Relaxed structures from a DFT study of these cases:
- an O vacancy with added 2 H near the interface of amorphous Al2O3 on bixbyite In2O3(001)
- an O vacancy near the interface of amorphous Al2O3 on bixbyite In2O3(001)

They can include metastable forms and reference structures, such as a clean host or a free molecule. Learned potentials proposed many of the starting structures, and made any amorphous part.

A periodic cell (Al44H2In48O137, charge +4), relaxed in r2SCAN:
231
Lattice="10.1571 0 0 0 10.1571 0 0 0 26.5713" pbc="T T T"
O 6.526 4.047 0.105
O 1.993 4.583 0.295
O 3.885 9.48 0.346
In 2.693 7.78 0.92
In 0.085 4.986 1.04
In 0.223 9.834 1.021
In 7.893 2.703 1.07
In 7.594 7.763 1.091
In 5.305 0.585 1.213
In 2.71 2.803 1.19
In 5.319 5.432 1.192
O 9.319 1.235 2.07
O 6.312 9.104 2.108
O 4.202 4.046 2.216
O 1.183 6.433 2.179
O 3.988 6.796 2.327
O 9.059 8.662 2.447
O 1.707 9.171 2.408
O 3.663 1.348 2.521
O 8.752 4.134 2.451
O 6.769 6.342 2.484
O 6.513 1.751 2.607
O 1.391 3.611 2.682
In 7.822 0.123 3.267
In 2.641 5.244 3.27
In 9.967 2.65 3.607
In 0.452 7.786 3.61
In 5.519 7.763 3.596
In 4.908 2.677 3.704
In 2.641 0.18 3.93
In 7.749 5.208 3.97
O 4.018 8.75 4.715
O 1.321 1.704 4.833
O 6.413 3.682 4.8
O 9.078 6.794 4.766
O 6.787 9.201 4.831
O 8.73 1.24 4.857
O 3.63 4.159 4.889
O 1.692 6.339 4.951
O 9.162 3.983 5.201
O 6.308 6.449 5.218
O 1.244 9.103 5.212
O 4.072 1.343 5.258
In 0.081 5.515 6.077
In 2.721 7.788 6.085
In 7.747 7.786 6.133
In 5.216 9.976 6.13
In 0.136 0.498 6.186
In 2.663 2.718 6.154
In 7.743 2.675 6.153
In 5.209 4.903 6.168
O 6.294 1.37 7.15
O 1.25 4.162 7.203
O 4.057 6.429 7.169
O 9.161 9.125 7.193
O 6.785 4.132 7.526
O 8.828 6.346 7.537
O 1.688 1.34 7.597
O 9.084 1.743 7.63
O 4.012 3.631 7.632
O 6.395 8.752 7.578
O 3.582 9.18 7.567
O 1.49 7.057 7.952
In 7.692 0.202 8.32
In 2.746 5.16 8.403
H 2.02 7.67 8.485
In 5.558 2.712 8.721
In 0.456 2.763 8.703
In 4.875 7.79 8.673
In 9.793 7.819 8.779
In 7.751 5.239 9.035
In 2.669 0.232 9.093
O 6.395 6.824 9.803
O 6.764 1.3 9.919
O 3.978 1.77 9.938
O 9.093 3.692 9.87
O 3.658 6.35 9.921
O 8.582 9.237 9.924
O 1.691 4.162 9.974
O 1.265 8.801 10.055
O 6.325 4.084 10.272
O 4.038 9.149 10.332
O 1.201 1.417 10.37
O 9.147 6.475 10.368
In 10.048 0.012 11.123
In 7.716 2.75 11.245
In 2.709 7.711 11.2
In 5.167 0.555 11.272
In 2.645 2.752 11.339
In 0.11 4.9 11.29
In 5.233 5.593 11.273
In 7.595 7.809 11.262
H 9.96 7.761 11.802
O 4.088 4.087 12.227
O 6.33 9.215 12.237
O 9.023 1.295 12.419
O 1.251 6.535 12.353
O 9.536 8.443 12.362
O 6.284 1.917 12.583
O 8.693 4.123 12.62
O 6.726 6.407 12.622
O 1.308 3.741 12.743
O 3.982 6.927 12.689
O 3.51 1.313 12.822
In 2.702 5.327 13.46
In 7.403 0.338 13.568
In 4.866 2.805 13.879
In 9.937 2.802 13.912
In 5.453 7.747 13.997
In 7.776 5.301 14.148
In 0.433 7.508 14.139
In 2.559 0.315 14.405
O 0.813 9.409 14.764
O 3.741 4.272 14.873
O 8.783 6.978 14.861
O 6.959 8.964 14.87
O 4.114 9.134 14.947
O 5.822 1.241 15.144
O 1.047 1.681 15.143
O 6.652 3.615 15.096
O 8.624 1.244 15.192
O 2.007 6.578 15.198
O 9.291 4.217 15.314
O 6.023 6.146 15.304
Al 7.209 2.087 15.838
Al 10.068 0.323 15.996
Al 7.989 8.117 15.965
Al 4.787 0.155 16.102
O 3.351 1.236 16.244
O 1.566 3.936 16.444
Al 6.089 4.772 16.366
Al 3.183 4.654 16.488
Al 1.879 2.139 16.782
Al 10.112 4.705 16.776
O 9.248 9.058 16.799
Al 1.762 6.995 16.916
O 4.729 3.951 17.169
O 0.107 6.426 17.216
O 7.546 4.846 17.431
O 7.139 7.603 17.383
O 0.632 1.063 17.517
O 7.259 2.063 17.566
O 5.613 9.872 17.55
O 2.98 5.963 17.67
O 1.519 8.438 17.909
Al 9.884 8.173 18.332
O 2.48 2.821 18.446
O 9.768 3.862 18.356
Al 7.659 6.307 18.438
Al 8.014 3.383 18.521
Al 5.886 8.265 18.59
Al 6.508 0.79 18.734
Al 4.222 3.143 18.665
O 4.16 7.966 18.914
Al 0.773 0.717 19.282
Al 2.627 8.707 19.307
O 5.002 1.723 19.378
Al 1.122 3.596 19.41
O 6.226 6.557 19.369
Al 3.449 6.208 19.483
O 8.958 6.977 19.451
O 6.836 9.394 19.601
O 9.76 9.543 19.555
O 2.471 0.252 19.714
O 6.903 3.895 19.74
O 4.318 4.534 19.709
O 7.741 1.468 19.979
O 0.352 2.188 20.198
O 1.905 4.893 20.266
O 2.13 7.319 20.251
Al 5.993 5.318 20.631
Al 8.264 9.836 20.66
Al 3.978 0.98 20.803
Al 6.555 2.559 20.963
O 4.35 6.302 21.201
Al 8.626 6.8 21.274
O 3.15 2.462 21.516
Al 3.764 4.206 21.482
Al 9.361 2.277 21.632
Al 1.696 6.174 21.639
O 5.598 1.216 21.738
O 7.368 5.685 21.726
O 5.51 3.946 21.829
O 7.939 8.382 21.792
O 3.763 9.508 21.762
O 9.218 0.534 21.995
O 10.098 6.122 22.011
O 7.838 2.953 22.108
Al 4.036 7.74 22.21
O 0.225 3.413 22.536
O 2.573 4.679 22.715
O 2.435 7.364 22.836
O 1.518 0.989 22.947
Al 1.896 2.866 22.859
Al 6.989 4.225 23.11
Al 2.956 0.004 23.202
Al 6.988 8.295 23.343
Al 0.039 0.07 23.398
Al 9.992 4.973 23.421
Al 5.767 1.177 23.492
O 5.261 7.751 23.493
O 0.144 8.566 23.944
O 6.942 10.019 23.973
O 4.136 0.929 24.114
O 6.21 2.726 24.162
O 8.47 4.663 24.182
O 6.153 5.393 24.162
O 7.988 7.362 24.428
Al 1.785 7.708 24.519
O 1.727 3.165 24.635
O 0.891 5.893 24.567
O 2.52 9.355 24.651
O 9.524 1.062 24.765
Al 4.873 6.384 24.877
Al 2.377 4.904 25.172
Al 7.517 5.786 25.264
Al 7.96 0.357 25.362
O 4.162 4.612 25.369
O 3.168 6.821 25.424
Al 9.483 7.764 25.382
Al 0.502 2.255 25.557
Al 5.311 3.275 25.569
Al 3.251 0.478 25.741
O 6.051 6.76 26.279
O 0.905 8.074 26.33
O 8.643 9.149 26.291
O 4.25 2.017 26.424
O 1.617 1.173 26.523
O 6.97 1.173 26.505
O 8.817 6.342 26.542
O 9.635 3.229 26.553

A periodic cell (Al44H2In48O137, charge +3, net moment 1 μB), relaxed in r2SCAN:
231
Lattice="10.1571 0 0 0 10.1571 0 0 0 26.5713" pbc="T T T"
O 6.521 4.052 0.102
O 1.986 4.58 0.282
O 3.884 9.481 0.342
In 2.687 7.783 0.925
In 0.086 4.987 1.047
In 0.219 9.838 1.026
In 7.888 2.707 1.074
In 7.595 7.766 1.098
In 5.299 0.588 1.218
In 2.708 2.81 1.193
In 5.32 5.438 1.199
O 9.316 1.242 2.065
O 6.312 9.11 2.105
O 4.2 4.05 2.212
O 1.186 6.442 2.174
O 3.99 6.801 2.324
O 8.746 4.141 2.449
O 9.062 8.667 2.447
O 1.709 9.178 2.403
O 3.66 1.355 2.517
O 6.77 6.347 2.485
O 6.51 1.757 2.604
O 1.383 3.628 2.673
In 7.821 0.13 3.274
In 2.642 5.254 3.279
In 9.968 2.659 3.612
In 0.456 7.793 3.619
In 5.519 7.771 3.605
In 4.909 2.686 3.711
In 2.645 0.186 3.937
In 7.754 5.218 3.981
O 4.015 8.757 4.706
O 8.734 1.254 4.849
O 1.328 1.716 4.821
O 6.417 3.691 4.799
O 9.081 6.803 4.766
O 6.786 9.207 4.827
O 3.636 4.17 4.885
O 1.695 6.353 4.947
O 9.169 3.996 5.2
O 6.311 6.457 5.213
O 1.246 9.114 5.207
O 4.078 1.355 5.253
In 0.088 5.527 6.094
In 2.726 7.799 6.101
In 7.747 7.795 6.144
In 5.219 9.986 6.143
In 0.142 0.51 6.189
In 2.667 2.733 6.161
In 7.749 2.686 6.163
In 5.215 4.914 6.181
O 6.305 1.379 7.149
O 1.263 4.171 7.202
O 4.071 6.439 7.177
O 9.161 9.137 7.181
O 6.796 4.144 7.524
O 8.825 6.358 7.531
O 3.605 9.205 7.533
O 1.697 1.35 7.573
O 9.093 1.753 7.62
O 4.021 3.651 7.631
O 6.404 8.759 7.582
O 1.496 7.049 7.917
In 7.705 0.209 8.337
In 2.756 5.181 8.43
H 1.976 7.635 8.53
In 5.564 2.723 8.728
In 0.468 2.764 8.707
In 4.872 7.809 8.691
In 9.798 7.835 8.776
In 7.76 5.247 9.045
In 2.676 0.232 9.072
O 6.4 6.827 9.798
O 6.772 1.312 9.916
O 3.988 1.776 9.917
O 9.101 3.694 9.866
O 3.63 6.406 9.948
O 8.607 9.254 9.941
O 1.7 4.159 9.971
O 1.282 8.8 9.961
O 1.211 1.418 10.343
O 6.336 4.09 10.273
O 4.078 9.172 10.293
O 9.157 6.476 10.356
In 7.735 2.746 11.245
In 10.125 10.132 11.164
In 5.176 0.564 11.27
In 2.653 2.732 11.33
In 0.122 4.899 11.29
In 5.229 5.606 11.266
In 2.719 7.817 11.281
In 7.604 7.815 11.259
H 9.953 7.727 11.827
O 4.105 4.069 12.199
O 6.328 9.21 12.236
O 9.046 1.277 12.421
O 1.248 6.498 12.372
O 9.524 8.409 12.384
O 6.312 1.912 12.585
O 8.708 4.112 12.623
O 6.75 6.401 12.616
O 1.318 3.708 12.733
O 4.011 6.897 12.7
O 3.547 1.316 12.818
In 2.72 5.295 13.414
In 7.425 0.324 13.557
In 4.871 2.784 13.87
In 9.95 2.78 13.907
In 5.469 7.739 13.99
In 7.792 5.295 14.144
In 0.472 7.475 14.14
In 2.544 0.242 14.336
O 3.75 4.261 14.846
O 8.82 6.951 14.897
O 6.99 8.945 14.856
O 0.841 9.328 14.896
O 4.125 9.104 14.958
O 5.833 1.221 15.144
O 1.05 1.639 15.128
O 6.657 3.599 15.097
O 8.631 1.221 15.206
O 2.043 6.493 15.249
O 9.293 4.19 15.322
O 6.038 6.138 15.297
Al 7.215 2.071 15.833
Al 10.072 0.302 16.016
Al 8.001 8.102 15.966
Al 4.775 0.15 16.09
O 3.347 1.219 16.217
Al 6.077 4.759 16.346
O 1.574 3.921 16.447
Al 3.155 4.724 16.425
Al 1.891 2.124 16.755
Al 10.126 4.702 16.766
O 9.219 9.06 16.844
Al 1.754 7.006 16.933
O 4.694 3.982 17.15
O 0.107 6.421 17.235
O 7.526 4.848 17.429
O 7.116 7.601 17.375
O 0.634 1.066 17.521
O 7.256 2.066 17.569
O 5.599 9.88 17.552
O 2.968 5.971 17.692
O 1.505 8.443 17.934
Al 9.871 8.176 18.347
O 9.764 3.867 18.353
Al 7.64 6.31 18.43
O 2.467 2.795 18.456
Al 8.007 3.401 18.502
Al 4.201 3.155 18.637
Al 5.878 8.275 18.579
Al 6.501 0.795 18.729
O 4.156 7.977 18.928
Al 0.772 0.72 19.279
Al 2.617 8.706 19.321
O 4.998 1.743 19.377
Al 1.117 3.588 19.4
O 6.211 6.558 19.369
Al 3.466 6.219 19.477
O 8.936 6.979 19.453
O 6.83 9.395 19.596
O 9.76 9.545 19.575
O 2.467 0.251 19.727
O 6.909 3.897 19.742
O 4.312 4.535 19.703
O 7.731 1.46 19.991
O 0.34 2.186 20.2
O 1.899 4.867 20.289
O 2.131 7.306 20.257
Al 5.985 5.312 20.626
Al 8.255 9.84 20.66
Al 3.968 0.985 20.794
Al 6.541 2.558 20.954
O 4.345 6.299 21.203
Al 8.611 6.8 21.272
O 3.139 2.458 21.521
Al 3.743 4.205 21.469
Al 9.344 2.277 21.625
Al 1.688 6.165 21.638
O 5.586 1.214 21.736
O 7.355 5.685 21.729
O 5.495 3.944 21.823
O 7.927 8.383 21.793
O 3.757 9.505 21.763
O 9.203 0.537 22.003
O 10.087 6.122 22.008
O 7.822 2.953 22.108
Al 4.027 7.737 22.21
O 0.211 3.41 22.537
O 2.569 4.677 22.727
O 2.426 7.361 22.837
O 1.509 0.987 22.947
Al 1.883 2.864 22.855
Al 6.976 4.227 23.105
Al 2.949 0.006 23.199
Al 6.979 8.296 23.344
Al 0.029 0.072 23.399
Al 9.979 4.973 23.418
Al 5.759 1.179 23.488
O 5.252 7.753 23.493
O 0.136 8.568 23.943
O 6.932 10.021 23.975
O 4.129 0.929 24.114
O 6.2 2.728 24.161
O 8.458 4.665 24.179
O 6.144 5.395 24.16
O 7.98 7.363 24.427
Al 1.778 7.709 24.52
O 1.718 3.159 24.632
O 0.881 5.891 24.563
O 2.514 9.356 24.648
O 9.517 1.063 24.769
Al 4.864 6.383 24.878
Al 2.37 4.899 25.158
Al 7.508 5.786 25.266
Al 7.952 0.36 25.364
O 4.154 4.611 25.363
O 3.161 6.822 25.422
Al 9.475 7.765 25.382
Al 0.495 2.256 25.56
Al 5.305 3.278 25.57
Al 3.246 0.48 25.741
O 6.045 6.761 26.278
O 0.899 8.075 26.325
O 8.636 9.151 26.29
O 4.245 2.019 26.421
O 1.612 1.174 26.522
O 6.963 1.179 26.503
O 9.627 3.234 26.549
O 8.812 6.344 26.54

A periodic cell (Al44H2In48O137, charge +2), relaxed in r2SCAN:
231
Lattice="10.1571 0 0 0 10.1571 0 0 0 26.5713" pbc="T T T"
O 6.578 4.024 0.111
O 1.973 4.579 0.209
O 3.869 9.418 0.33
In 2.652 7.728 0.909
In 0.092 4.958 1.007
In 0.207 9.793 1.045
In 7.884 2.675 1.112
In 2.71 2.817 1.149
In 5.276 5.395 1.138
In 7.583 7.721 1.105
In 5.268 0.544 1.234
O 9.308 1.21 2.082
O 6.306 9.08 2.109
O 4.192 4.019 2.213
O 1.17 6.413 2.168
O 3.973 6.769 2.298
O 1.704 9.139 2.41
O 3.644 1.338 2.51
O 8.759 4.13 2.456
O 6.737 6.303 2.47
O 9.052 8.63 2.451
O 6.496 1.722 2.616
O 1.383 3.61 2.637
In 7.817 0.105 3.289
In 2.635 5.233 3.277
In 9.976 2.652 3.614
In 5.505 7.739 3.598
In 0.459 7.768 3.631
In 4.902 2.672 3.715
In 2.641 0.174 3.939
In 7.753 5.21 3.978
O 4.015 8.743 4.699
O 1.336 1.72 4.82
O 6.417 3.683 4.8
O 9.078 6.795 4.777
O 6.781 9.19 4.831
O 8.738 1.249 4.851
O 3.638 4.169 4.885
O 1.698 6.349 4.947
O 9.179 3.995 5.204
O 6.314 6.451 5.21
O 1.247 9.112 5.211
O 4.079 1.351 5.255
In 0.092 5.526 6.115
In 2.731 7.798 6.116
In 0.148 0.515 6.197
In 2.675 2.743 6.174
In 7.757 2.686 6.169
In 5.219 4.917 6.19
In 7.745 7.793 6.162
In 5.229 9.986 6.152
O 6.32 1.383 7.154
O 1.281 4.183 7.217
O 4.09 6.452 7.192
O 9.162 9.145 7.184
O 6.818 4.16 7.524
O 8.832 6.374 7.541
O 3.619 9.223 7.513
O 1.708 1.36 7.562
O 9.108 1.763 7.623
O 4.034 3.678 7.636
O 6.414 8.768 7.6
O 1.509 7.048 7.908
In 7.728 0.215 8.365
In 2.776 5.217 8.47
H 1.949 7.626 8.565
In 5.589 2.749 8.732
In 0.486 2.767 8.72
In 4.861 7.837 8.723
In 9.812 7.859 8.792
In 2.692 0.245 9.062
In 7.774 5.267 9.063
O 6.413 6.855 9.801
O 6.801 1.344 9.914
O 4.008 1.806 9.881
O 9.125 3.712 9.871
O 1.312 8.811 9.888
O 1.716 4.173 9.978
O 3.603 6.492 9.996
O 8.661 9.286 9.979
O 1.236 1.43 10.331
O 6.361 4.119 10.28
O 4.116 9.227 10.274
O 9.175 6.484 10.357
In 5.2 0.615 11.266
In 2.683 2.742 11.317
In 7.783 2.761 11.254
In 0.146 4.909 11.309
In 5.234 5.653 11.265
In 7.615 7.845 11.266
In 0.093 10.093 11.252
In 2.724 8.005 11.427
H 9.93 7.688 11.866
O 4.128 4.096 12.17
O 6.33 9.243 12.227
O 9.095 1.275 12.425
O 1.248 6.477 12.402
O 9.491 8.362 12.425
O 6.36 1.952 12.577
O 6.779 6.415 12.617
O 1.351 3.696 12.738
O 8.758 4.109 12.654
O 4.044 6.912 12.723
O 3.626 1.374 12.775
In 2.756 5.295 13.382
In 7.454 0.349 13.541
In 4.879 2.785 13.866
In 10.025 2.756 13.95
In 2.435 10.126 13.914
In 5.472 7.78 14.003
In 7.805 5.287 14.148
In 0.473 7.417 14.158
O 3.804 4.298 14.829
O 7.048 8.932 14.799
O 4.099 9.209 14.931
O 8.844 6.894 14.977
O 0.862 9.203 15.03
O 5.888 1.238 15.101
O 1.166 1.534 15.087
O 6.675 3.617 15.096
O 8.684 1.224 15.209
O 6.039 6.161 15.289
O 2.08 6.433 15.287
O 9.322 4.156 15.374
Al 7.263 2.088 15.819
Al 4.713 0.288 16.049
Al 10.127 0.272 16.023
Al 8.006 8.106 15.956
Al 6.049 4.769 16.323
O 3.485 1.446 16.432
Al 3.157 4.814 16.377
O 1.608 3.94 16.456
Al 1.92 2.139 16.748
Al 0.009 4.721 16.802
Al 1.796 7.064 16.939
O 9.174 9.076 16.874
O 4.676 4.053 17.173
O 0.169 6.443 17.297
O 7.051 7.628 17.339
O 7.51 4.88 17.41
O 0.627 1.101 17.516
O 5.648 9.983 17.456
O 7.293 2.116 17.559
O 3.087 6.084 17.663
O 1.479 8.516 17.901
Al 9.843 8.169 18.325
O 9.776 3.933 18.417
Al 7.482 6.326 18.411
Al 5.863 8.443 18.428
O 2.393 2.848 18.54
Al 8.016 3.466 18.488
Al 4.135 3.171 18.616
Al 6.501 0.862 18.696
O 4.182 8.184 18.871
O 5.939 6.464 19.213
Al 0.741 0.743 19.272
Al 2.591 8.754 19.264
O 4.985 1.776 19.381
Al 3.864 6.386 19.353
O 8.786 7.001 19.421
Al 1.097 3.596 19.523
O 6.824 9.419 19.535
O 9.751 9.533 19.587
O 2.427 0.269 19.743
O 6.889 3.909 19.726
O 4.223 4.539 19.737
O 7.695 1.457 19.994
O 2.196 7.247 20.075
O 0.279 2.175 20.232
Al 5.919 5.262 20.62
Al 8.219 9.873 20.641
O 1.833 4.727 20.659
Al 3.947 0.989 20.784
Al 6.516 2.553 20.939
O 4.405 6.366 21.187
Al 8.514 6.839 21.239
Al 1.561 6.328 21.436
O 3.1 2.407 21.539
Al 3.642 4.186 21.518
O 5.573 1.196 21.736
Al 9.354 2.284 21.687
O 7.277 5.72 21.675
O 5.46 3.918 21.809
O 7.854 8.417 21.777
O 3.733 9.485 21.755
O 10.009 6.178 21.939
O 9.158 0.538 22.023
O 7.814 2.978 22.087
Al 4.017 7.73 22.221
O 0.25 3.403 22.603
O 2.368 7.306 22.728
O 1.471 0.94 22.958
Al 1.928 2.801 22.96
Al 6.922 4.207 23.096
O 2.85 4.447 23.101
Al 2.923 10.141 23.183
Al 6.939 8.305 23.347
Al 10.148 0.04 23.401
Al 9.954 4.992 23.366
Al 5.719 1.168 23.487
O 5.222 7.758 23.519
O 0.117 8.531 23.924
O 6.892 10.015 23.992
O 4.089 0.908 24.111
O 8.428 4.681 24.125
O 6.107 5.382 24.146
O 6.175 2.714 24.161
O 7.957 7.361 24.406
O 0.887 5.85 24.487
Al 1.753 7.63 24.464
O 2.518 9.277 24.609
O 1.722 3.01 24.729
O 9.48 1.015 24.781
Al 4.865 6.381 24.889
Al 2.44 4.801 25.037
Al 7.493 5.777 25.244
O 3.152 6.763 25.321
Al 7.915 0.332 25.384
Al 9.454 7.75 25.375
Al 0.462 2.175 25.604
Al 5.343 3.223 25.625
O 4.232 4.606 25.595
Al 3.216 0.415 25.735
O 6.059 6.758 26.267
O 0.887 8.027 26.302
O 8.615 9.123 26.299
O 4.238 1.96 26.424
O 6.93 1.166 26.514
O 8.806 6.32 26.511
O 1.583 1.078 26.55
O 9.604 3.183 26.564

A periodic cell (Al44H2In48O137, charge +4), relaxed in HSE06:
231
Lattice="10.1571 0 0 0 10.1571 0 0 0 26.5713" pbc="T T T"
O 6.471 4.003 0.162
O 1.975 4.555 0.296
O 3.876 9.495 0.362
In 2.698 7.793 0.929
In 0.08 4.976 1.05
In 0.222 9.84 1.04
In 7.883 2.695 1.079
In 7.602 7.765 1.103
In 5.304 0.585 1.219
In 2.711 2.8 1.207
In 5.33 5.432 1.218
O 9.315 1.234 2.086
O 6.314 9.1 2.112
O 4.19 4.057 2.234
O 1.175 6.419 2.193
O 3.987 6.798 2.33
O 1.701 9.17 2.419
O 3.662 1.35 2.534
O 8.748 4.129 2.458
O 6.772 6.348 2.497
O 9.059 8.666 2.462
O 6.504 1.736 2.619
O 1.391 3.604 2.695
In 7.818 0.124 3.276
In 2.634 5.24 3.28
In 9.969 2.646 3.614
In 0.45 7.781 3.615
In 5.519 7.767 3.601
In 4.905 2.679 3.709
In 2.643 0.178 3.938
In 7.751 5.206 3.977
O 4.021 8.749 4.725
O 1.324 1.698 4.844
O 6.412 3.683 4.804
O 9.078 6.788 4.774
O 6.786 9.197 4.836
O 8.734 1.242 4.862
O 3.631 4.154 4.901
O 1.689 6.34 4.964
O 9.159 3.983 5.204
O 6.309 6.447 5.221
O 1.248 9.101 5.215
O 4.075 1.34 5.263
In 0.079 5.507 6.08
In 2.723 7.789 6.089
In 7.747 7.785 6.133
In 5.22 9.976 6.133
In 0.137 0.495 6.188
In 2.669 2.711 6.161
In 7.744 2.674 6.155
In 5.209 4.902 6.169
O 6.302 1.368 7.152
O 1.252 4.161 7.209
O 4.054 6.424 7.172
O 9.159 9.123 7.192
O 6.784 4.13 7.528
O 8.831 6.345 7.54
O 1.691 1.337 7.606
O 9.09 1.739 7.627
O 4.016 3.631 7.638
O 6.394 8.754 7.577
O 3.586 9.173 7.574
O 1.491 7.06 7.961
In 7.696 0.202 8.316
In 2.747 5.155 8.404
H 2.018 7.671 8.493
In 5.562 2.712 8.72
In 0.459 2.758 8.704
In 4.88 7.785 8.669
In 9.794 7.817 8.776
In 7.755 5.235 9.033
In 2.672 0.227 9.097
O 6.399 6.821 9.8
O 6.768 1.307 9.91
O 3.983 1.762 9.943
O 9.096 3.691 9.869
O 3.667 6.345 9.917
O 8.592 9.234 9.914
O 1.692 4.154 9.971
O 1.277 8.801 10.059
O 6.331 4.085 10.27
O 4.042 9.146 10.333
O 1.203 1.409 10.373
O 9.152 6.471 10.361
In 10.045 0.011 11.116
In 7.716 2.753 11.244
In 2.72 7.702 11.189
In 5.18 0.552 11.258
In 2.647 2.75 11.339
In 0.114 4.899 11.284
In 5.239 5.59 11.27
In 7.601 7.805 11.255
H 9.978 7.763 11.788
O 4.086 4.092 12.224
O 6.355 9.226 12.217
O 9.549 8.44 12.341
O 9.019 1.293 12.41
O 1.263 6.539 12.351
O 6.279 1.913 12.575
O 8.698 4.122 12.616
O 6.727 6.408 12.612
O 1.307 3.747 12.734
O 3.986 6.927 12.686
O 3.505 1.325 12.83
In 2.707 5.329 13.456
In 7.399 0.345 13.564
In 4.864 2.804 13.87
In 9.942 2.806 13.904
In 5.459 7.742 13.993
In 7.781 5.3 14.142
In 0.44 7.516 14.131
In 2.568 0.319 14.407
O 0.827 9.414 14.742
O 8.794 6.975 14.842
O 6.971 8.954 14.847
O 3.743 4.276 14.868
O 4.13 9.144 14.93
O 5.827 1.245 15.141
O 1.042 1.678 15.133
O 6.648 3.613 15.09
O 8.62 1.241 15.185
O 1.992 6.574 15.197
O 9.282 4.203 15.308
O 6.042 6.144 15.292
Al 7.212 2.09 15.837
Al 7.994 8.107 15.95
Al 10.074 0.319 15.978
Al 4.793 0.157 16.095
O 3.351 1.232 16.23
O 1.562 3.928 16.435
Al 6.084 4.77 16.355
Al 3.177 4.646 16.484
Al 1.878 2.132 16.772
Al 10.106 4.693 16.765
O 9.258 9.048 16.777
Al 1.744 6.973 16.918
O 4.724 3.954 17.166
O 0.091 6.409 17.208
O 7.534 4.85 17.43
O 7.143 7.61 17.376
O 0.642 1.048 17.504
O 5.61 9.878 17.549
O 7.258 2.065 17.567
O 2.97 5.953 17.664
O 1.509 8.414 17.916
O 9.76 3.855 18.344
Al 9.874 8.18 18.326
O 2.479 2.819 18.434
Al 7.66 6.314 18.432
Al 8.004 3.394 18.512
Al 5.885 8.266 18.587
Al 6.502 0.794 18.739
Al 4.219 3.143 18.663
O 4.159 7.957 18.904
Al 0.775 0.714 19.272
Al 2.627 8.697 19.303
O 4.995 1.724 19.381
Al 1.119 3.595 19.396
O 6.23 6.56 19.365
O 8.956 6.984 19.445
Al 3.437 6.199 19.483
O 9.752 9.55 19.541
O 6.833 9.397 19.595
O 2.468 0.241 19.712
O 6.904 3.892 19.743
O 4.317 4.532 19.707
O 7.732 1.464 19.992
O 0.348 2.187 20.183
O 1.899 4.903 20.234
O 2.145 7.321 20.264
Al 5.994 5.321 20.629
Al 8.263 9.838 20.655
Al 3.973 0.982 20.808
Al 6.55 2.563 20.968
O 4.349 6.297 21.197
Al 8.626 6.803 21.271
O 3.145 2.463 21.512
Al 3.766 4.204 21.475
Al 9.351 2.273 21.618
Al 1.703 6.167 21.637
O 5.587 1.226 21.744
O 7.37 5.687 21.721
O 5.511 3.953 21.829
O 7.937 8.385 21.788
O 3.761 9.512 21.77
O 9.227 0.532 21.989
O 10.102 6.127 22.004
O 7.832 2.95 22.115
Al 4.033 7.737 22.208
O 0.215 3.415 22.515
O 2.554 4.677 22.681
Al 1.882 2.871 22.846
O 2.441 7.357 22.843
O 1.522 0.994 22.956
Al 6.994 4.23 23.115
Al 2.96 0.011 23.21
Al 6.983 8.31 23.34
Al 0.041 0.079 23.403
Al 10.007 4.976 23.412
Al 5.763 1.19 23.497
O 5.264 7.746 23.486
O 0.156 8.579 23.957
O 6.937 10.03 23.976
O 4.135 0.936 24.125
O 6.205 2.735 24.174
O 8.48 4.691 24.173
O 6.165 5.397 24.175
O 7.993 7.401 24.432
Al 1.795 7.709 24.525
O 1.698 3.18 24.621
O 0.905 5.897 24.563
O 2.53 9.357 24.656
O 9.519 1.067 24.768
Al 4.872 6.373 24.887
Al 2.365 4.901 25.184
Al 7.534 5.832 25.241
O 4.147 4.61 25.336
Al 7.958 0.359 25.367
O 3.173 6.825 25.449
Al 9.493 7.79 25.394
Al 0.493 2.265 25.563
Al 5.293 3.276 25.577
Al 3.244 0.485 25.75
O 6.059 6.742 26.29
O 0.911 8.086 26.345
O 8.65 9.162 26.309
O 4.235 2.017 26.433
O 1.606 1.183 26.529
O 6.971 1.161 26.519
O 8.822 6.358 26.54
O 9.618 3.227 26.563
